Relaxed structures from a DFT study of a Si vacancy near the interface of pseudomorphic Si0.75Ge0.25 on Si(001)

They can include metastable forms and reference structures, such as a clean host or a free molecule. Learned potentials proposed many of the starting structures, and made any amorphous part.

A periodic cell (Ge30Si209, charge -3, net moment 1 μB), relaxed in r2SCAN:
239
Lattice="12.174 0 0 0 12.174 0 0 0 32.9198" pbc="T T T"
Si 7.918 0.601 0.694
Si 11.566 1.858 0.699
Si 3.04 3.033 0.715
Si 6.682 4.289 0.695
Ge 10.346 5.479 0.721
Si 1.832 6.686 0.714
Si 5.473 7.927 0.712
Ge 9.124 9.138 0.72
Ge 0.631 10.311 0.697
Si 4.272 11.566 0.721
Ge 0.023 0.031 2.099
Si 3.669 1.22 2.09
Ge 7.322 2.449 2.094
Si 10.981 3.64 2.117
Si 2.417 4.855 2.07
Si 6.117 6.113 2.067
Si 9.761 7.316 2.133
Si 1.241 8.484 2.119
Si 4.869 9.742 2.098
Si 8.483 10.984 2.101
Si 1.877 0.616 3.481
Si 5.482 1.803 3.474
Si 9.179 3.038 3.493
Si 0.617 4.285 3.476
Ge 4.261 5.501 3.452
Si 7.925 6.715 3.455
Si 11.594 7.902 3.494
Si 3.054 9.14 3.481
Si 6.686 10.356 3.478
Ge 10.319 11.575 3.515
Si 7.319 8.523 4.815
Si 2.487 10.981 4.842
Si 6.108 0.011 4.857
Si 9.744 1.256 4.914
Ge 1.231 2.445 4.886
Ge 4.891 3.634 4.896
Ge 8.558 4.888 4.878
Si 0.028 6.09 4.88
Si 3.633 7.326 4.861
Si 10.995 9.72 4.852
Si 7.91 0.652 6.243
Ge 5.503 7.891 6.23
Ge 9.163 9.086 6.234
Ge 0.646 10.38 6.25
Si 4.282 11.624 6.223
Si 11.561 1.84 6.297
Si 3.053 3.059 6.306
Si 6.731 4.261 6.287
Si 10.412 5.475 6.283
Si 1.848 6.698 6.256
Si 3.687 1.238 7.646
Si 7.332 2.45 7.647
Si 1.243 8.519 7.621
Ge 4.906 9.796 7.625
Ge 8.567 10.991 7.638
Si 0.039 0.046 7.673
Si 10.995 3.663 7.676
Si 2.46 4.888 7.651
Si 6.112 6.061 7.654
Si 9.764 7.259 7.66
Si 1.873 0.654 9.033
Si 5.506 1.869 9.012
Si 9.158 3.043 9.027
Si 0.658 4.276 9.047
Si 4.293 5.454 9.019
Si 7.941 6.657 9.008
Ge 3.037 9.173 9.047
Si 6.737 10.368 9.022
Si 10.412 11.59 9.042
Ge 11.606 7.919 9.055
Ge 6.146 0.036 10.403
Si 9.771 1.221 10.393
Si 1.314 2.475 10.423
Si 4.905 3.661 10.424
Si 8.521 4.852 10.396
Ge 3.686 7.282 10.434
Ge 7.344 8.52 10.398
Si 10.991 9.784 10.438
Si 2.433 11.028 10.436
Si 0.094 6.078 10.451
Si 7.984 0.638 11.801
Ge 11.629 1.813 11.775
Si 3.11 3.083 11.847
Si 6.724 4.266 11.801
Ge 10.369 5.51 11.772
Si 5.524 7.887 11.808
Si 9.172 9.173 11.796
Si 0.646 10.369 11.804
Ge 4.272 11.651 11.848
Si 1.894 6.653 11.88
Si 1.267 8.535 13.145
Si 7.343 2.435 13.155
Ge 11.02 3.667 13.225
Si 6.096 6.088 13.183
Si 9.722 7.346 13.157
Ge 4.904 9.725 13.195
Si 8.559 10.981 13.17
Si 0.069 12.169 13.206
Si 3.756 1.335 13.289
Si 2.619 4.882 13.303
Si 9.112 3.098 14.537
Si 7.924 6.686 14.52
Ge 11.573 7.947 14.521
Si 10.385 11.581 14.535
Si 1.904 0.634 14.557
Si 0.73 4.272 14.558
Si 3.033 9.128 14.565
Si 6.752 10.358 14.563
Ge 5.588 2.066 14.771
Si 4.486 5.396 14.768
Si 6.118 0.001 15.896
Ge 9.756 1.253 15.922
Si 8.213 4.792 15.89
Ge 12.116 6.042 15.942
Si 3.642 7.295 15.887
Si 7.29 8.499 15.895
Si 10.945 9.773 15.925
Si 2.453 10.967 15.912
Ge 1.431 2.496 15.99
Si 5.822 4.041 16.694
Si 10.144 5.402 17.223
Si 7.885 0.606 17.312
Si 11.641 1.865 17.297
Si 3.401 3.172 17.34
Si 1.829 6.679 17.294
Si 5.439 7.917 17.27
Si 9.108 9.117 17.262
Si 0.61 10.363 17.27
Si 4.279 11.587 17.269
Si 7.09 2.523 18.431
Si 5.94 5.922 18.426
Si 12.16 0.004 18.64
Si 3.647 1.232 18.649
Si 10.874 3.648 18.622
Si 9.671 7.257 18.598
Si 1.192 8.514 18.623
Si 4.847 9.748 18.623
Si 8.499 10.939 18.632
Si 2.411 4.849 18.664
Si 8.97 3.028 19.869
Si 7.781 6.602 19.857
Si 1.811 0.607 19.989
Si 5.478 1.797 19.991
Si 0.542 4.261 19.973
Si 4.227 5.499 19.994
Si 11.514 7.887 19.958
Si 3.017 9.131 19.988
Si 6.668 10.331 19.992
Si 10.319 11.555 19.983
Si 9.658 1.232 21.287
Si 1.171 2.436 21.335
Si 4.838 3.642 21.327
Si 8.459 4.846 21.285
Si 12.133 6.082 21.342
Si 7.249 8.449 21.282
Si 10.92 9.717 21.331
Si 3.62 7.308 21.36
Si 2.406 10.952 21.351
Si 6.068 12.157 21.36
Si 7.889 0.592 22.708
Si 11.5 1.824 22.667
Si 3.009 3.043 22.692
Si 6.66 4.248 22.692
Si 10.288 5.464 22.67
Si 1.788 6.694 22.706
Si 5.45 7.906 22.708
Si 9.077 9.088 22.665
Si 0.572 10.332 22.7
Si 4.234 11.556 22.712
Si 10.914 3.647 24.046
Si 8.493 10.925 24.047
Si 12.127 12.172 24.043
Si 3.618 1.216 24.06
Si 7.276 2.426 24.061
Si 2.404 4.864 24.062
Si 6.06 6.074 24.063
Si 9.701 7.285 24.051
Si 1.184 8.515 24.072
Si 4.847 9.732 24.072
Si 1.787 0.605 25.413
Si 5.45 1.82 25.424
Si 9.102 3.034 25.425
Si 0.573 4.254 25.416
Si 4.234 5.471 25.426
Si 7.885 6.685 25.428
Si 11.529 7.9 25.423
Si 3.018 9.123 25.429
Si 6.674 10.341 25.431
Si 10.317 11.546 25.418
Si 9.716 1.205 26.785
Si 1.19 2.432 26.784
Si 4.848 3.646 26.79
Si 8.499 4.859 26.793
Si 12.148 6.078 26.789
Si 3.631 7.298 26.791
Si 7.287 8.514 26.793
Si 10.935 9.73 26.79
Si 2.41 10.957 26.784
Si 6.066 12.171 26.79
Si 7.892 0.605 28.155
Si 11.545 1.82 28.152
Si 3.023 3.04 28.151
Si 6.674 4.253 28.158
Si 10.327 5.468 28.157
Si 1.806 6.691 28.152
Si 5.461 7.906 28.153
Si 9.113 9.127 28.159
Si 0.592 10.342 28.151
Si 4.239 11.564 28.153
Si 3.64 1.219 29.522
Si 7.289 2.43 29.526
Si 10.944 3.647 29.526
Si 2.424 4.869 29.518
Si 6.069 6.081 29.521
Si 9.724 7.298 29.518
Si 1.21 8.521 29.519
Si 4.86 9.735 29.513
Si 8.51 10.958 29.524
Si 12.167 12.172 29.517
Si 1.819 0.607 30.888
Si 5.465 1.826 30.896
Si 9.116 3.039 30.89
Si 0.606 4.26 30.886
Si 4.247 5.478 30.893
Si 7.895 6.695 30.881
Si 11.556 7.906 30.874
Si 3.045 9.123 30.884
Si 6.682 10.349 30.884
Si 10.344 11.572 30.883
Si 8.495 4.868 32.24
Si 0.019 6.096 32.245
Si 7.275 8.517 32.243
Si 10.953 9.736 32.221
Si 2.472 10.961 32.241
Si 9.743 1.22 32.261
Si 1.219 2.437 32.254
Si 4.857 3.654 32.264
Si 3.65 7.305 32.267
Si 6.086 12.173 32.26

A periodic cell (Ge30Si209, charge -3, net moment 1 μB), relaxed in r2SCAN:
239
Lattice="12.174 0 0 0 12.174 0 0 0 32.9198" pbc="T T T"
Si 7.915 0.599 0.692
Si 11.563 1.855 0.696
Si 3.038 3.032 0.716
Si 6.679 4.287 0.694
Ge 10.343 5.475 0.719
Si 1.829 6.684 0.714
Si 5.47 7.925 0.711
Ge 9.121 9.135 0.718
Ge 0.629 10.309 0.696
Si 4.269 11.565 0.72
Ge 0.012 0.026 2.094
Si 3.66 1.215 2.088
Ge 7.309 2.443 2.09
Si 10.968 3.632 2.112
Si 2.406 4.849 2.068
Si 6.104 6.107 2.062
Si 9.748 7.309 2.127
Si 1.23 8.479 2.115
Si 4.856 9.738 2.094
Si 8.472 10.978 2.095
Ge 4.248 5.495 3.449
Si 7.909 6.71 3.446
Si 1.865 0.609 3.476
Si 5.47 1.797 3.472
Si 9.163 3.03 3.486
Si 0.602 4.273 3.468
Si 11.579 7.893 3.484
Si 3.04 9.134 3.475
Si 6.67 10.352 3.47
Ge 10.307 11.567 3.506
Si 7.295 8.516 4.802
Si 10.973 9.708 4.838
Si 2.466 10.971 4.835
Si 6.088 0.001 4.852
Si 9.72 1.243 4.903
Ge 1.21 2.432 4.88
Ge 4.869 3.624 4.89
Ge 8.53 4.878 4.865
Si 0.002 6.075 4.865
Si 3.611 7.317 4.854
Si 7.89 0.638 6.237
Si 1.819 6.68 6.237
Ge 5.48 7.882 6.22
Ge 9.135 9.081 6.215
Ge 0.62 10.362 6.235
Si 4.26 11.613 6.215
Si 11.535 1.822 6.283
Si 3.029 3.046 6.299
Si 6.707 4.251 6.279
Si 10.381 5.466 6.264
Si 3.654 1.221 7.636
Si 7.303 2.435 7.636
Si 10.957 3.649 7.649
Si 2.427 4.876 7.639
Si 6.081 6.051 7.642
Si 9.723 7.251 7.633
Si 1.207 8.494 7.599
Ge 4.88 9.782 7.616
Ge 8.54 10.973 7.633
Si 12.172 0.02 7.656
Si 1.828 0.625 9.006
Si 5.476 1.849 8.998
Si 9.13 3.026 9.01
Si 0.609 4.264 9.015
Si 4.262 5.441 9.005
Si 7.909 6.649 8.991
Ge 11.554 7.915 9.025
Ge 3.003 9.139 9.017
Si 6.71 10.351 9.018
Si 10.378 11.571 9.046
Ge 6.115 0.018 10.395
Si 9.727 1.208 10.389
Si 1.245 2.45 10.373
Si 4.865 3.642 10.4
Si 8.492 4.84 10.367
Si 0.027 6.072 10.406
Ge 3.661 7.266 10.427
Ge 7.31 8.498 10.397
Si 10.952 9.759 10.443
Si 2.382 10.983 10.393
Si 7.941 0.641 11.807
Ge 11.583 1.8 11.769
Si 3.038 3.035 11.768
Si 6.701 4.245 11.761
Ge 10.325 5.498 11.761
Si 1.818 6.656 11.813
Si 5.498 7.859 11.822
Si 9.13 9.154 11.809
Si 0.615 10.342 11.798
Ge 4.217 11.585 11.787
Si 1.248 8.51 13.144
Si 3.679 1.263 13.18
Si 7.255 2.435 13.158
Ge 10.95 3.654 13.222
Si 2.484 4.851 13.17
Si 6.065 6.028 13.177
Si 9.681 7.321 13.169
Ge 4.882 9.709 13.197
Si 8.52 10.98 13.169
Si 0.03 12.147 13.192
Si 1.871 0.594 14.525
Si 9.043 3.084 14.543
Si 0.679 4.234 14.537
Si 7.872 6.683 14.546
Ge 11.552 7.93 14.523
Si 10.354 11.57 14.527
Si 4.335 5.249 14.58
Si 3.043 9.048 14.576
Si 6.706 10.427 14.576
Ge 5.357 2.198 14.652
Si 6.047 0.134 15.866
Ge 9.739 1.251 15.916
Ge 12.168 6.04 15.937
Si 3.687 7.165 15.877
Si 7.285 8.542 15.893
Si 10.945 9.772 15.922
Si 2.458 10.931 15.894
Ge 1.413 2.464 15.972
Si 8.34 4.837 15.957
Si 3.428 3.181 17.224
Si 6.366 4.181 17.212
Si 7.862 0.632 17.286
Si 11.634 1.859 17.28
Si 10.245 5.436 17.263
Si 1.871 6.665 17.302
Si 5.468 7.891 17.26
Si 9.114 9.133 17.265
Si 0.621 10.359 17.263
Si 4.275 11.597 17.256
Si 0.013 0.013 18.631
Si 3.672 1.272 18.608
Si 7.261 2.485 18.614
Si 10.948 3.654 18.64
Si 2.478 4.824 18.638
Si 6.081 6.054 18.62
Si 9.725 7.295 18.621
Si 1.231 8.518 18.617
Si 4.866 9.745 18.602
Si 8.504 10.968 18.622
Si 1.85 0.63 19.974
Si 5.485 1.814 20.007
Si 9.109 3.038 19.98
Si 0.617 4.271 19.982
Si 4.261 5.502 20.013
Si 7.896 6.694 19.983
Si 11.567 7.908 19.971
Si 3.048 9.144 19.985
Si 6.686 10.342 19.987
Si 10.344 11.571 19.978
Si 9.732 1.219 21.347
Si 1.214 2.441 21.345
Si 8.521 4.871 21.345
Si 0.002 6.091 21.348
Si 10.956 9.739 21.336
Si 2.438 10.972 21.343
Si 4.871 3.656 21.353
Si 3.651 7.322 21.364
Si 7.302 8.521 21.352
Si 6.09 12.167 21.361
Si 7.917 0.602 22.719
Si 11.564 1.826 22.706
Si 3.041 3.051 22.71
Si 6.698 4.261 22.714
Si 10.347 5.483 22.708
Si 1.822 6.707 22.716
Si 5.479 7.922 22.721
Si 9.132 9.134 22.709
Si 0.609 10.353 22.703
Si 4.261 11.566 22.717
Si -0.001 0.002 24.072
Si 3.65 1.223 24.073
Si 7.307 2.434 24.075
Si 10.956 3.654 24.07
Si 2.432 4.875 24.074
Si 6.088 6.088 24.076
Si 9.737 7.306 24.074
Si 1.212 8.53 24.076
Si 4.87 9.745 24.083
Si 8.529 10.956 24.081
Si 1.825 0.612 25.436
Si 5.478 1.828 25.436
Si 9.132 3.043 25.437
Si 0.607 4.265 25.436
Si 4.26 5.48 25.436
Si 7.913 6.698 25.439
Si 11.562 7.917 25.439
Si 3.041 9.134 25.439
Si 6.698 10.351 25.442
Si 10.352 11.568 25.443
Si 6.087 0.003 26.802
Si 9.741 1.221 26.805
Si 1.217 2.439 26.799
Si 4.869 3.653 26.798
Si 8.52 4.868 26.8
Si 12.171 6.089 26.802
Si 3.65 7.306 26.798
Si 7.305 8.522 26.803
Si 10.957 9.741 26.804
Si 2.435 10.961 26.801
Si 7.911 0.611 28.164
Si 11.568 1.832 28.167
Si 3.045 3.046 28.162
Si 6.693 4.259 28.163
Si 10.345 5.476 28.163
Si 1.826 6.699 28.162
Si 5.477 7.911 28.16
Si 9.13 9.134 28.167
Si 0.611 10.351 28.164
Si 4.26 11.568 28.166
Si 0.004 0.003 29.526
Si 3.652 1.222 29.53
Si 7.299 2.433 29.53
Si 10.956 3.654 29.535
Si 2.436 4.873 29.525
Si 6.079 6.084 29.524
Si 9.733 7.301 29.523
Si 1.221 8.525 29.527
Si 4.871 9.736 29.521
Si 8.521 10.961 29.53
Si 1.829 0.611 30.893
Si 5.475 1.828 30.901
Si 9.124 3.041 30.892
Si 0.616 4.265 30.892
Si 4.256 5.48 30.897
Si 7.902 6.697 30.884
Si 11.563 7.908 30.878
Si 3.053 9.126 30.89
Si 6.691 10.35 30.888
Si 10.351 11.574 30.886
Si 8.494 4.867 32.24
Si 0.019 6.097 32.248
Si 7.275 8.515 32.244
Si 10.953 9.735 32.222
Si 2.473 10.961 32.243
Si 9.742 1.219 32.261
Si 1.22 2.438 32.257
Si 4.856 3.653 32.266
Si 3.649 7.304 32.269
Si 6.086 12.171 32.261

A periodic cell (Ge30Si209, charge -2), relaxed in r2SCAN:
239
Lattice="12.174 0 0 0 12.174 0 0 0 32.9198" pbc="T T T"
Si 7.919 0.602 0.697
Si 11.568 1.856 0.702
Si 3.041 3.034 0.717
Si 6.685 4.289 0.698
Ge 10.349 5.479 0.723
Si 1.833 6.686 0.715
Si 5.475 7.926 0.714
Ge 9.126 9.138 0.722
Ge 0.632 10.311 0.699
Si 4.273 11.566 0.723
Ge 0.024 0.03 2.101
Si 3.67 1.22 2.092
Ge 7.323 2.449 2.097
Si 10.982 3.64 2.119
Si 2.419 4.855 2.073
Si 6.118 6.113 2.069
Si 9.763 7.315 2.134
Si 1.242 8.484 2.12
Si 4.871 9.742 2.1
Si 8.485 10.984 2.102
Si 1.877 0.616 3.484
Si 5.483 1.803 3.477
Si 9.179 3.038 3.495
Si 0.619 4.284 3.478
Ge 4.263 5.501 3.456
Si 7.927 6.715 3.457
Si 11.596 7.902 3.495
Si 3.055 9.14 3.482
Si 6.687 10.356 3.481
Ge 10.321 11.575 3.517
Si 7.32 8.523 4.818
Si 2.487 10.981 4.844
Si 6.108 0.011 4.859
Si 9.744 1.255 4.917
Ge 1.232 2.444 4.889
Ge 4.892 3.633 4.898
Ge 8.558 4.888 4.88
Si 0.03 6.089 4.882
Si 3.634 7.326 4.863
Si 10.996 9.72 4.854
Si 7.911 0.651 6.245
Ge 5.503 7.891 6.232
Ge 9.164 9.086 6.236
Si 4.283 11.623 6.226
Si 11.562 1.838 6.3
Si 3.054 3.058 6.308
Si 6.732 4.261 6.288
Si 10.413 5.475 6.284
Si 1.85 6.697 6.258
Ge 0.646 10.379 6.251
Si 3.687 1.237 7.648
Si 7.333 2.45 7.65
Si 1.244 8.519 7.623
Ge 4.906 9.795 7.627
Ge 8.568 10.99 7.639
Si 0.04 0.045 7.675
Si 10.996 3.663 7.678
Si 2.461 4.888 7.654
Si 6.113 6.061 7.656
Si 9.766 7.258 7.662
Si 1.874 0.652 9.036
Si 5.506 1.868 9.014
Si 9.158 3.042 9.029
Si 0.659 4.275 9.049
Si 4.294 5.454 9.022
Si 7.942 6.656 9.01
Ge 3.037 9.172 9.049
Si 6.738 10.367 9.024
Si 10.413 11.589 9.044
Ge 11.608 7.917 9.057
Ge 6.147 0.035 10.405
Si 9.773 1.22 10.395
Si 1.314 2.474 10.426
Si 4.906 3.66 10.425
Si 8.522 4.851 10.398
Ge 3.687 7.282 10.436
Ge 7.346 8.519 10.399
Si 10.992 9.783 10.44
Si 2.434 11.027 10.437
Si 0.096 6.077 10.454
Si 7.985 0.637 11.802
Ge 11.63 1.812 11.778
Si 3.111 3.081 11.848
Si 6.725 4.266 11.802
Ge 10.37 5.509 11.774
Si 5.525 7.887 11.809
Si 9.173 9.172 11.798
Si 0.646 10.368 11.805
Ge 4.273 11.649 11.849
Si 1.896 6.652 11.884
Si 1.268 8.535 13.147
Si 7.345 2.434 13.157
Ge 11.02 3.667 13.228
Si 6.097 6.088 13.184
Si 9.723 7.346 13.159
Ge 4.905 9.725 13.198
Si 8.559 10.981 13.172
Si 0.07 12.168 13.209
Si 3.757 1.333 13.29
Si 2.62 4.879 13.306
Si 9.113 3.097 14.54
Si 7.926 6.686 14.521
Ge 11.575 7.945 14.524
Si 10.386 11.58 14.537
Si 1.905 0.633 14.559
Si 0.731 4.27 14.561
Si 3.035 9.128 14.567
Si 6.753 10.357 14.566
Ge 5.589 2.063 14.771
Si 4.488 5.396 14.771
Si 6.12 0.001 15.899
Ge 9.759 1.253 15.924
Si 8.214 4.792 15.892
Ge 12.117 6.041 15.944
Si 3.643 7.295 15.889
Si 7.292 8.498 15.898
Si 10.946 9.772 15.927
Si 2.455 10.966 15.915
Ge 1.434 2.496 15.992
Si 5.821 4.041 16.693
Si 10.146 5.401 17.225
Si 7.888 0.606 17.314
Si 11.643 1.864 17.299
Si 3.405 3.171 17.343
Si 1.831 6.678 17.296
Si 5.441 7.916 17.272
Si 9.109 9.116 17.264
Si 0.612 10.362 17.272
Si 4.281 11.586 17.272
Si 7.092 2.523 18.433
Si 5.943 5.92 18.428
Si 12.163 0.003 18.642
Si 10.876 3.648 18.624
Si 9.673 7.257 18.6
Si 1.194 8.514 18.625
Si 4.849 9.747 18.626
Si 8.502 10.938 18.634
Si 3.65 1.231 18.652
Si 2.414 4.849 18.666
Si 8.972 3.028 19.871
Si 7.784 6.601 19.86
Si 1.813 0.607 19.991
Si 5.481 1.796 19.994
Si 0.545 4.26 19.975
Si 4.229 5.498 19.997
Si 11.516 7.887 19.96
Si 3.02 9.13 19.99
Si 6.671 10.33 19.995
Si 10.322 11.555 19.985
Si 9.66 1.232 21.288
Si 1.174 2.435 21.337
Si 4.841 3.642 21.33
Si 8.462 4.846 21.288
Si 12.137 6.081 21.344
Si 7.251 8.449 21.285
Si 10.924 9.716 21.334
Si 3.624 7.308 21.362
Si 2.409 10.952 21.354
Si 6.071 12.155 21.363
Si 7.893 0.591 22.711
Si 11.502 1.824 22.669
Si 3.012 3.042 22.694
Si 6.663 4.248 22.694
Si 10.291 5.463 22.672
Si 1.79 6.693 22.708
Si 5.453 7.906 22.71
Si 9.08 9.087 22.667
Si 0.575 10.331 22.702
Si 4.237 11.555 22.715
Si 10.918 3.646 24.048
Si 12.13 12.172 24.044
Si 3.622 1.216 24.062
Si 7.28 2.426 24.063
Si 2.407 4.864 24.064
Si 6.063 6.074 24.066
Si 9.705 7.285 24.053
Si 1.187 8.514 24.075
Si 4.851 9.731 24.075
Si 8.497 10.925 24.05
Si 1.79 0.605 25.415
Si 5.453 1.82 25.426
Si 9.105 3.034 25.427
Si 0.576 4.254 25.418
Si 4.236 5.471 25.428
Si 7.889 6.685 25.43
Si 11.531 7.9 25.425
Si 3.021 9.122 25.432
Si 6.677 10.34 25.433
Si 10.321 11.546 25.421
Si 9.719 1.206 26.788
Si 1.194 2.432 26.787
Si 4.851 3.646 26.792
Si 8.503 4.859 26.796
Si 12.151 6.079 26.791
Si 3.634 7.298 26.793
Si 7.29 8.514 26.795
Si 10.938 9.729 26.793
Si 2.413 10.957 26.785
Si 6.069 12.171 26.793
Si 7.895 0.605 28.158
Si 11.548 1.82 28.156
Si 3.026 3.04 28.153
Si 6.677 4.253 28.16
Si 10.329 5.468 28.16
Si 1.809 6.691 28.155
Si 5.464 7.906 28.155
Si 9.115 9.127 28.162
Si 0.596 10.342 28.154
Si 4.241 11.564 28.155
Si 3.643 1.219 29.524
Si 7.291 2.43 29.528
Si 10.947 3.647 29.529
Si 2.427 4.869 29.52
Si 6.071 6.082 29.523
Si 9.727 7.298 29.521
Si 1.213 8.521 29.521
Si 4.862 9.735 29.514
Si 8.512 10.958 29.526
Si 12.17 12.171 29.52
Si 1.822 0.607 30.89
Si 5.468 1.826 30.898
Si 9.119 3.038 30.892
Si 0.609 4.261 30.888
Si 4.249 5.478 30.895
Si 7.898 6.695 30.883
Si 11.559 7.907 30.877
Si 3.048 9.124 30.886
Si 6.684 10.349 30.886
Si 10.346 11.572 30.884
Si 8.498 4.868 32.243
Si 0.021 6.097 32.248
Si 7.277 8.517 32.245
Si 10.955 9.736 32.225
Si 2.474 10.96 32.243
Si 9.744 1.219 32.264
Si 1.221 2.437 32.257
Si 4.859 3.655 32.266
Si 3.652 7.305 32.269
Si 6.087 12.173 32.262

A periodic cell (Ge30Si209, charge -2), relaxed in r2SCAN:
239
Lattice="12.174 0 0 0 12.174 0 0 0 32.9198" pbc="T T T"
Si 7.91 0.598 0.695
Si 11.558 1.851 0.701
Si 3.033 3.031 0.718
Si 6.676 4.286 0.696
Ge 10.339 5.473 0.723
Si 1.825 6.683 0.717
Si 5.465 7.926 0.713
Ge 9.117 9.134 0.721
Ge 0.624 10.308 0.699
Si 4.264 11.565 0.722
Ge -0.001 0.021 2.103
Si 3.645 1.212 2.094
Ge 7.296 2.439 2.095
Si 10.954 3.626 2.119
Si 2.393 4.846 2.075
Si 6.094 6.105 2.066
Si 9.738 7.306 2.132
Si 1.218 8.476 2.121
Si 4.844 9.736 2.099
Si 8.461 10.976 2.1
Si 1.847 0.606 3.488
Si 5.454 1.793 3.479
Si 9.145 3.021 3.497
Si 0.586 4.268 3.478
Ge 4.234 5.493 3.454
Si 7.896 6.705 3.454
Si 11.565 7.89 3.494
Si 3.024 9.133 3.484
Si 6.656 10.349 3.478
Ge 10.291 11.562 3.518
Si 7.274 8.509 4.811
Si 9.693 1.232 4.922
Ge 1.182 2.427 4.896
Ge 4.845 3.619 4.897
Ge 8.509 4.87 4.874
Si 12.153 6.068 4.879
Si 3.591 7.313 4.861
Si 10.951 9.7 4.855
Si 2.441 10.968 4.851
Si 6.065 12.17 4.862
Si 1.798 6.673 6.246
Ge 5.456 7.876 6.23
Ge 9.109 9.068 6.232
Si 4.237 11.608 6.229
Si 7.859 0.624 6.259
Si 11.502 1.818 6.304
Si 3.004 3.042 6.31
Si 6.682 4.244 6.287
Si 10.353 5.454 6.281
Ge 0.592 10.362 6.256
Si 1.18 8.484 7.609
Ge 4.853 9.774 7.63
Si 12.132 0.019 7.684
Si 3.623 1.216 7.651
Si 7.269 2.429 7.651
Si 10.918 3.641 7.679
Si 2.397 4.868 7.653
Si 6.046 6.041 7.653
Si 9.683 7.233 7.654
Ge 8.5 10.951 7.657
Si 1.796 0.624 9.026
Si 5.442 1.844 9.016
Si 9.079 3.022 9.045
Si 0.579 4.255 9.036
Si 4.229 5.429 9.023
Si 7.861 6.628 9.019
Ge 11.521 7.9 9.026
Ge 2.977 9.128 9.028
Si 6.673 10.32 9.055
Si 10.327 11.569 9.072
Ge 6.085 0.009 10.405
Si 9.667 1.206 10.428
Si 1.216 2.446 10.405
Si 4.822 3.629 10.427
Si 8.419 4.825 10.417
Si 12.157 6.065 10.418
Ge 3.623 7.253 10.442
Si 10.912 9.739 10.44
Si 2.347 10.971 10.399
Ge 7.25 8.453 10.451
Ge 11.538 1.793 11.784
Si 3.007 3.037 11.813
Si 6.619 4.225 11.84
Ge 10.272 5.493 11.765
Si 1.773 6.659 11.819
Si 9.097 9.131 11.814
Si 0.57 10.33 11.79
Ge 4.192 11.566 11.783
Si 7.873 0.639 11.863
Si 5.434 7.788 11.896
Si 1.203 8.514 13.147
Si 3.618 1.218 13.188
Ge 10.881 3.65 13.221
Si 2.401 4.865 13.192
Si 9.634 7.302 13.186
Ge 4.852 9.697 13.199
Si 8.5 10.957 13.172
Si 12.164 12.128 13.184
Si 7.165 2.425 13.258
Si 5.943 5.946 13.322
Si 1.805 0.603 14.522
Si 0.601 4.218 14.534
Ge 11.515 7.921 14.531
Si 10.332 11.555 14.527
Si 9.005 3.056 14.572
Si 7.826 6.641 14.572
Si 2.993 9.113 14.566
Si 6.715 10.338 14.564
Ge 5.279 1.953 14.767
Si 4.108 5.267 14.784
Ge 9.78 1.246 15.922
Ge 1.529 2.525 15.937
Ge 12.143 6.039 15.941
Si 3.61 7.285 15.899
Si 7.286 8.501 15.915
Si 10.941 9.772 15.927
Si 2.447 10.974 15.896
Si 6.098 12.161 15.893
Si 8.316 4.81 15.977
Si 3.979 3.425 16.693
Si 11.714 1.89 17.238
Si 7.904 0.613 17.289
Si 6.392 4.169 17.323
Si 10.235 5.43 17.283
Si 1.837 6.709 17.32
Si 5.453 7.896 17.27
Si 9.121 9.126 17.273
Si 0.622 10.379 17.26
Si 4.29 11.579 17.269
Si 3.808 1.426 18.404
Si 2.658 4.813 18.44
Si 0.064 0.054 18.609
Si 7.332 2.458 18.649
Si 11.017 3.658 18.621
Si 9.749 7.303 18.631
Si 1.228 8.555 18.63
Si 4.882 9.743 18.621
Si 8.542 10.966 18.633
Si 6.104 6.089 18.655
Si 1.967 0.72 19.844
Si 0.765 4.271 19.856
Si 5.515 1.815 19.985
Si 9.187 3.045 19.978
Si 4.274 5.519 19.998
Si 7.933 6.711 19.996
Si 11.589 7.921 19.979
Si 3.064 9.154 19.99
Si 6.713 10.351 19.99
Si 10.398 11.586 19.966
Si 9.775 1.222 21.344
Si 1.277 2.46 21.282
Si 4.903 3.666 21.327
Si 8.562 4.873 21.336
Si 0.083 6.069 21.278
Si 10.988 9.757 21.335
Si 2.488 11.04 21.274
Si 6.116 0.005 21.355
Si 3.671 7.331 21.362
Si 7.33 8.535 21.358
Si 7.948 0.611 22.707
Si 11.623 1.842 22.668
Si 3.076 3.06 22.688
Si 6.727 4.266 22.696
Si 10.414 5.479 22.663
Si 1.848 6.712 22.704
Si 5.502 7.929 22.716
Si 9.163 9.149 22.706
Si 0.66 10.393 22.659
Si 4.285 11.579 22.703
Si 0.034 0.019 24.049
Si 10.996 3.658 24.045
Si 9.785 7.304 24.041
Si 1.243 8.555 24.043
Si 3.675 1.234 24.06
Si 7.332 2.441 24.063
Si 2.46 4.879 24.06
Si 6.116 6.091 24.063
Si 4.889 9.754 24.072
Si 8.551 10.967 24.077
Si 1.85 0.621 25.426
Si 5.501 1.834 25.425
Si 9.164 3.05 25.416
Si 0.635 4.271 25.425
Si 4.285 5.484 25.425
Si 7.951 6.699 25.413
Si 11.593 7.935 25.415
Si 3.062 9.141 25.427
Si 6.717 10.359 25.433
Si 10.382 11.581 25.425
Si 6.101 0.008 26.796
Si 9.761 1.228 26.792
Si 1.234 2.444 26.794
Si 4.887 3.657 26.791
Si 8.544 4.872 26.785
Si 0.019 6.101 26.783
Si 3.667 7.31 26.787
Si 7.329 8.523 26.783
Si 10.976 9.75 26.791
Si 2.451 10.966 26.791
Si 5.497 7.914 28.145
Si 7.927 0.617 28.155
Si 11.583 1.837 28.162
Si 3.061 3.05 28.158
Si 6.712 4.264 28.153
Si 10.364 5.485 28.151
Si 1.842 6.703 28.154
Si 9.146 9.14 28.154
Si 0.626 10.355 28.157
Si 4.273 11.572 28.16
Si 0.012 0.005 29.522
Si 3.659 1.223 29.527
Si 7.309 2.437 29.524
Si 10.966 3.661 29.528
Si 2.444 4.875 29.52
Si 6.089 6.086 29.517
Si 9.742 7.306 29.515
Si 1.229 8.527 29.521
Si 4.882 9.736 29.512
Si 8.529 10.964 29.522
Si 1.832 0.611 30.892
Si 5.481 1.83 30.898
Si 9.131 3.045 30.889
Si 0.621 4.267 30.89
Si 4.263 5.482 30.893
Si 7.909 6.7 30.879
Si 11.569 7.91 30.875
Si 3.06 9.126 30.885
Si 6.697 10.352 30.884
Si 10.356 11.575 30.883
Si 8.494 4.868 32.24
Si 0.016 6.097 32.249
Si 7.274 8.516 32.244
Si 10.951 9.735 32.224
Si 2.471 10.959 32.243
Si 9.74 1.219 32.261
Si 1.217 2.437 32.259
Si 4.855 3.653 32.265
Si 3.648 7.303 32.268
Si 6.084 12.171 32.26
